Relaxed structures: ZnWN2

In ZnWN2, one W atom in 8 was replaced by V, Ta or Bi. All runs used one cell of 32 atoms, in which the atoms and the lattice relaxed.

V substituting for W in ZnWN2 (P63mc), 1 in 8, relaxed in r2SCAN (VASP):
{"group": "P3m1", "cell": {"a": 5.841, "c": 11.412}, "sites": [["N", "1a", 0, 0, 0.6137], ["N", "1a", 0, 0, 0.8381], ["N", "1c", "2/3", "1/3", 0.1144], ["N", "1c", "2/3", "1/3", 0.3359], ["N", "3d", 0.0003, 0.5002, 0.6133], ["N", "3d", 0.1647, 0.3295, 0.3337], ["N", "3d", 0.1654, 0.3308, 0.1154], ["N", "3d", 0.5, 0, 0.8367], ["V", "1a", 0, 0, 0.2308], ["W", "1c", "2/3", "1/3", 0.7304], ["W", "3d", 0.0016, 0.5008, 0.2305], ["W", "3d", 0.1665, 0.333, 0.7305], ["Zn", "1a", 0, 0, 0.0055], ["Zn", "1c", "2/3", "1/3", 0.4999], ["Zn", "3d", 0.0028, 0.5014, 0.0015], ["Zn", "3d", 0.1661, 0.3322, 0.4982]]}

V substituting for W in ZnWN2 (P63mc), 1 in 8, relaxed in PBEsol (VASP):
{"group": "P3m1", "cell": {"a": 5.811, "c": 11.388}, "sites": [["N", "1a", 0, 0, 0.6145], ["N", "1a", 0, 0, 0.8379], ["N", "1c", "2/3", "1/3", 0.1151], ["N", "1c", "2/3", "1/3", 0.3358], ["N", "3d", 0.0001, 0.5, 0.8366], ["N", "3d", 0.0004, 0.5002, 0.6141], ["N", "3d", 0.1644, 0.3288, 0.3333], ["N", "3d", 0.1651, 0.3301, 0.1163], ["V", "1a", 0, 0, 0.2301], ["W", "1c", "2/3", "1/3", 0.7304], ["W", "3d", 0.0013, 0.5006, 0.2303], ["W", "3d", 0.1665, 0.333, 0.7303], ["Zn", "1a", 0, 0, 0.005], ["Zn", "1c", "2/3", "1/3", 0.4996], ["Zn", "3d", 0.003, 0.5015, 0.0014], ["Zn", "3d", 0.1659, 0.3318, 0.4975]]}

Ta substituting for W in ZnWN2 (P63mc), 1 in 8, relaxed in r2SCAN (VASP):
{"group": "P3m1", "cell": {"a": 5.881, "c": 11.443}, "sites": [["N", "1a", 0, 0, 0.6139], ["N", "1a", 0, 0, 0.8363], ["N", "1c", "2/3", "1/3", 0.1137], ["N", "1c", "2/3", "1/3", 0.3356], ["N", "3d", 0.1671, 0.3342, 0.113], ["N", "3d", 0.1693, 0.3386, 0.3363], ["N", "3d", 0.5, 0.0001, 0.8362], ["N", "3d", 0.5001, 0.0002, 0.6141], ["Ta", "1a", 0, 0, 0.2324], ["W", "1c", "2/3", "1/3", 0.7306], ["W", "3d", 0.0003, 0.5001, 0.2301], ["W", "3d", 0.1666, 0.3333, 0.7305], ["Zn", "1a", 0, 0, 0.0014], ["Zn", "1c", "2/3", "1/3", 0.4998], ["Zn", "3d", 0.0029, 0.5015, 0.0012], ["Zn", "3d", 0.1674, 0.3349, 0.4999]]}

Ta substituting for W in ZnWN2 (P63mc), 1 in 8, relaxed in PBEsol (VASP):
{"group": "P3m1", "cell": {"a": 5.853, "c": 11.417}, "sites": [["N", "1a", 0, 0, 0.6147], ["N", "1a", 0, 0, 0.8362], ["N", "1c", "2/3", "1/3", 0.1143], ["N", "1c", "2/3", "1/3", 0.3352], ["N", "3d", 0.1673, 0.3346, 0.1137], ["N", "3d", 0.1696, 0.3392, 0.3361], ["N", "3d", 0.5, 0.0001, 0.8361], ["N", "3d", 0.5001, 0.0003, 0.6149], ["Ta", "1a", 0, 0, 0.2319], ["W", "1c", "2/3", "1/3", 0.7305], ["W", "3d", 0.0005, 0.5002, 0.2299], ["W", "3d", 0.1666, 0.3333, 0.7304], ["Zn", "1a", 0, 0, 0.0013], ["Zn", "1c", "2/3", "1/3", 0.4993], ["Zn", "3d", 0.003, 0.5015, 0.0009], ["Zn", "3d", 0.1675, 0.3351, 0.4995]]}

Bi substituting for W in ZnWN2 (P63mc), 1 in 8, relaxed in r2SCAN (VASP):
{"group": "P3m1", "cell": {"a": 5.965, "c": 11.475}, "sites": [["Bi", "1a", 0, 0, 0.2492], ["N", "1a", 0, 0, 0.6145], ["N", "1a", 0, 0, 0.8362], ["N", "1c", "2/3", "1/3", 0.1134], ["N", "1c", "2/3", "1/3", 0.332], ["N", "3d", 0.1724, 0.3447, 0.1072], ["N", "3d", 0.1869, 0.3737, 0.3409], ["N", "3d", 0.5005, 0.001, 0.8343], ["N", "3d", 0.5008, 0.0016, 0.6144], ["W", "1c", "2/3", "1/3", 0.7298], ["W", "3d", 0.0022, 0.5011, 0.227], ["W", "3d", 0.1664, 0.3327, 0.7309], ["Zn", "1a", 0, 0, 0.0044], ["Zn", "1c", "2/3", "1/3", 0.498], ["Zn", "3d", 0.0071, 0.5035, 0.9986], ["Zn", "3d", 0.1693, 0.3385, 0.5037]]}

Bi substituting for W in ZnWN2 (P63mc), 1 in 8, relaxed in PBEsol (VASP):
{"group": "P3m1", "cell": {"a": 5.937, "c": 11.448}, "sites": [["Bi", "1a", 0, 0, 0.25], ["N", "1a", 0, 0, 0.6156], ["N", "1a", 0, 0, 0.8361], ["N", "1c", "2/3", "1/3", 0.1137], ["N", "1c", "2/3", "1/3", 0.3315], ["N", "3d", 0.1723, 0.3447, 0.1079], ["N", "3d", 0.1885, 0.377, 0.3409], ["N", "3d", 0.5005, 0.001, 0.834], ["N", "3d", 0.5007, 0.0015, 0.6153], ["W", "1c", "2/3", "1/3", 0.7296], ["W", "3d", 0.0024, 0.5012, 0.2265], ["W", "3d", 0.1664, 0.3327, 0.7308], ["Zn", "1a", 0, 0, 0.0043], ["Zn", "1c", "2/3", "1/3", 0.4975], ["Zn", "3d", 0.007, 0.5035, 0.998], ["Zn", "3d", 0.1689, 0.3378, 0.5033]]}
